Relaxed structures: P3121 Te(10-10) on P42/nmc ZrO2(001)

3 cells of Te(10-10) on 6 of ZrO2(001), with [1-21-3] along [100]; the film is strained by +2.1% and −4.7% in the plane and +1.5% along its normal. The learned potential PET-MAD placed the film on the substrate, for up to three pairs of terminations. DFT then relaxed up to 6 Å on each side of the interface, with the rest of the substrate held and the rest of the film rigid, and the same atoms of each slab alone.

The interface (O84Te54Zr42), relaxed in r2SCAN+rVV10:
180
Lattice="7.1917 0 0 0 10.7875 0 0 0 56" pbc="T T F"
O 1.779 0.008 7.171
O 5.375 0.008 7.171
O 1.779 3.604 7.171
O 5.375 3.604 7.171
O 1.779 7.199 7.171
O 5.375 7.199 7.171
Zr 1.781 1.804 8.119
Zr 5.377 1.804 8.119
Zr 1.781 5.4 8.119
Zr 5.377 5.4 8.119
Zr 1.781 8.995 8.119
Zr 5.377 8.995 8.119
O 3.58 1.808 9.056
O 7.176 1.808 9.056
O 3.58 5.404 9.056
O 7.176 5.404 9.056
O 3.58 9 9.056
O 7.176 9 9.056
O 1.781 0.009 9.788
O 5.377 0.009 9.788
O 1.781 3.605 9.788
O 5.377 3.605 9.788
O 1.781 7.201 9.788
O 5.377 7.201 9.788
Zr 3.577 0.001 10.758
Zr 7.173 0.001 10.758
Zr 3.577 3.597 10.758
Zr 7.173 3.597 10.758
Zr 3.577 7.193 10.758
Zr 7.173 7.193 10.758
O 3.589 1.799 11.764
O 7.185 1.799 11.764
O 3.589 5.395 11.764
O 7.185 5.395 11.764
O 3.589 8.991 11.764
O 7.185 8.991 11.764
O 1.796 0 12.368
O 5.392 0 12.368
O 1.796 3.596 12.368
O 5.392 3.596 12.368
O 1.796 7.192 12.368
O 5.392 7.192 12.368
Zr 1.798 1.798 13.378
Zr 5.394 1.798 13.378
Zr 1.798 5.394 13.378
Zr 5.394 5.394 13.378
Zr 1.798 8.99 13.378
Zr 5.394 8.99 13.378
O 0 1.798 14.419
O 3.596 1.798 14.419
O 0 5.394 14.419
O 3.596 5.394 14.419
O 0 8.99 14.419
O 3.596 8.99 14.419
O 1.798 0 14.937
O 5.394 0 14.937
O 1.798 3.596 14.937
O 5.394 3.596 14.937
O 1.798 7.192 14.937
O 5.394 7.192 14.937
Zr 0 0 15.979
Zr 3.596 0 15.979
Zr 0 3.596 15.979
Zr 3.596 3.596 15.979
Zr 0 7.192 15.979
Zr 3.596 7.192 15.979
O 0 1.798 17.02
O 3.596 1.798 17.02
O 0 5.394 17.02
O 3.596 5.394 17.02
O 0 8.99 17.02
O 3.596 8.99 17.02
O 1.798 0 17.538
O 5.394 0 17.538
O 1.798 3.596 17.538
O 5.394 3.596 17.538
O 1.798 7.192 17.538
O 5.394 7.192 17.538
Zr 1.798 1.798 18.579
Zr 5.394 1.798 18.579
Zr 1.798 5.394 18.579
Zr 5.394 5.394 18.579
Zr 1.798 8.99 18.579
Zr 5.394 8.99 18.579
O 0.001 1.794 19.607
O 3.597 1.806 19.584
O 3.593 5.393 19.597
O 7.188 5.406 19.589
O 3.596 8.993 19.602
O 7.19 8.989 19.591
O 5.375 0.009 20.199
O 1.782 3.605 20.181
O 5.39 3.597 20.189
O 1.793 7.201 20.206
O 5.382 7.19 20.184
O 1.78 10.777 20.192
Zr 7.178 0.003 21.198
Zr 0.009 3.596 21.196
Zr 3.596 3.595 21.178
Zr 3.609 7.191 21.192
Zr 7.19 7.196 21.193
Zr 3.578 10.785 21.203
O 3.333 1.805 22.109
O 7.148 5.395 22.146
O 6.973 8.995 22.146
O 7.068 1.798 22.195
O 3.507 5.392 22.165
O 3.485 8.981 22.187
O 5.247 0.054 22.932
O 1.622 3.617 22.933
O 5.221 3.577 22.898
O 5.234 7.15 22.915
O 1.684 10.744 22.918
O 1.599 7.21 22.956
Zr 1.851 1.796 23.805
Zr 5.351 8.988 23.787
Zr 5.507 1.827 23.895
Zr 1.383 5.396 23.882
Zr 4.958 5.365 23.86
Zr 1.794 8.981 23.9
O 3.627 1.785 24.722
O 0.082 1.772 24.828
O 3.211 5.346 24.819
O 6.791 5.304 24.763
O 3.591 8.903 24.791
O 7.103 9.04 24.767
Te 2.658 0.149 27.147
Te 5.175 3.652 27.063
Te 0.62 7.425 27.064
Te 4.965 6.937 27.908
Te 2.502 3.295 27.989
Te 0.03 10.538 28.127
Te 2.069 6.052 28.956
Te 4.286 9.549 28.969
Te 6.747 2.451 29.051
Te 3.904 1.869 30.86
Te 6.326 5.485 30.856
Te 1.498 9.079 30.867
Te 1.224 1.58 31.888
Te 3.622 5.176 31.888
Te 6.019 8.771 31.888
Te 5.397 0.593 32.874
Te 0.602 4.188 32.874
Te 3 7.784 32.874
Te 2.64 0.047 34.749
Te 5.038 3.642 34.749
Te 0.243 7.238 34.749
Te 2.423 3.378 35.813
Te 4.82 6.973 35.813
Te 0.026 10.569 35.813
Te 6.596 2.39 36.8
Te 1.801 5.986 36.8
Te 4.198 9.582 36.8
Te 3.839 1.845 38.674
Te 6.236 5.44 38.674
Te 1.442 9.036 38.674
Te 1.224 1.58 39.739
Te 3.622 5.176 39.739
Te 6.019 8.771 39.739
Te 5.397 0.593 40.726
Te 0.602 4.188 40.726
Te 3 7.784 40.726
Te 2.64 0.047 42.6
Te 5.038 3.642 42.6
Te 0.243 7.238 42.6
Te 2.423 3.378 43.664
Te 4.82 6.973 43.664
Te 0.026 10.569 43.664
Te 6.473 2.336 44.663
Te 1.679 5.932 44.663
Te 4.076 9.528 44.663
Te 3.434 1.655 46.643
Te 5.831 5.25 46.643
Te 1.037 8.846 46.643
Te 0.789 1.364 47.734
Te 3.187 4.96 47.734
Te 5.584 8.555 47.734
Te 4.856 0.298 48.672
Te 0.062 3.893 48.672
Te 2.459 7.489 48.672

The strained slab of P3121 Te(10-10) alone (Te54), relaxed in r2SCAN+rVV10:
54
Lattice="7.1917 0 0 0 10.7875 0 0 0 35.84" pbc="T T F"
Te 2.888 0.083 7.147
Te 5.286 3.679 7.147
Te 0.491 7.275 7.147
Te 2.622 3.378 8.098
Te 5.019 6.974 8.098
Te 0.225 10.57 8.098
Te 6.812 2.428 9.116
Te 2.018 6.024 9.116
Te 4.415 9.62 9.116
Te 3.886 1.809 11.022
Te 6.284 5.404 11.022
Te 1.489 9 11.022
Te 1.192 1.505 12.044
Te 3.59 5.101 12.044
Te 5.987 8.697 12.044
Te 5.365 0.518 13.031
Te 0.57 4.114 13.031
Te 2.967 7.71 13.031
Te 5.005 3.568 14.906
Te 0.211 7.164 14.906
Te 2.608 10.76 14.906
Te 2.391 3.303 15.97
Te 4.788 6.899 15.97
Te 7.185 10.495 15.97
Te 6.563 2.316 16.957
Te 1.769 5.912 16.957
Te 4.166 9.508 16.957
Te 3.807 1.77 18.831
Te 6.204 5.366 18.831
Te 1.409 8.962 18.831
Te 1.192 1.505 19.896
Te 3.59 5.101 19.896
Te 5.987 8.697 19.896
Te 5.365 0.518 20.882
Te 0.57 4.114 20.882
Te 2.967 7.71 20.882
Te 5.005 3.568 22.757
Te 0.211 7.164 22.757
Te 2.608 10.76 22.757
Te 2.391 3.303 23.821
Te 4.788 6.899 23.821
Te 7.185 10.495 23.821
Te 6.441 2.262 24.82
Te 1.647 5.858 24.82
Te 4.044 9.454 24.82
Te 3.402 1.58 26.8
Te 5.799 5.176 26.8
Te 1.005 8.772 26.8
Te 0.757 1.289 27.891
Te 3.155 4.885 27.891
Te 5.552 8.481 27.891
Te 4.824 0.223 28.828
Te 0.029 3.819 28.828
Te 2.427 7.415 28.828
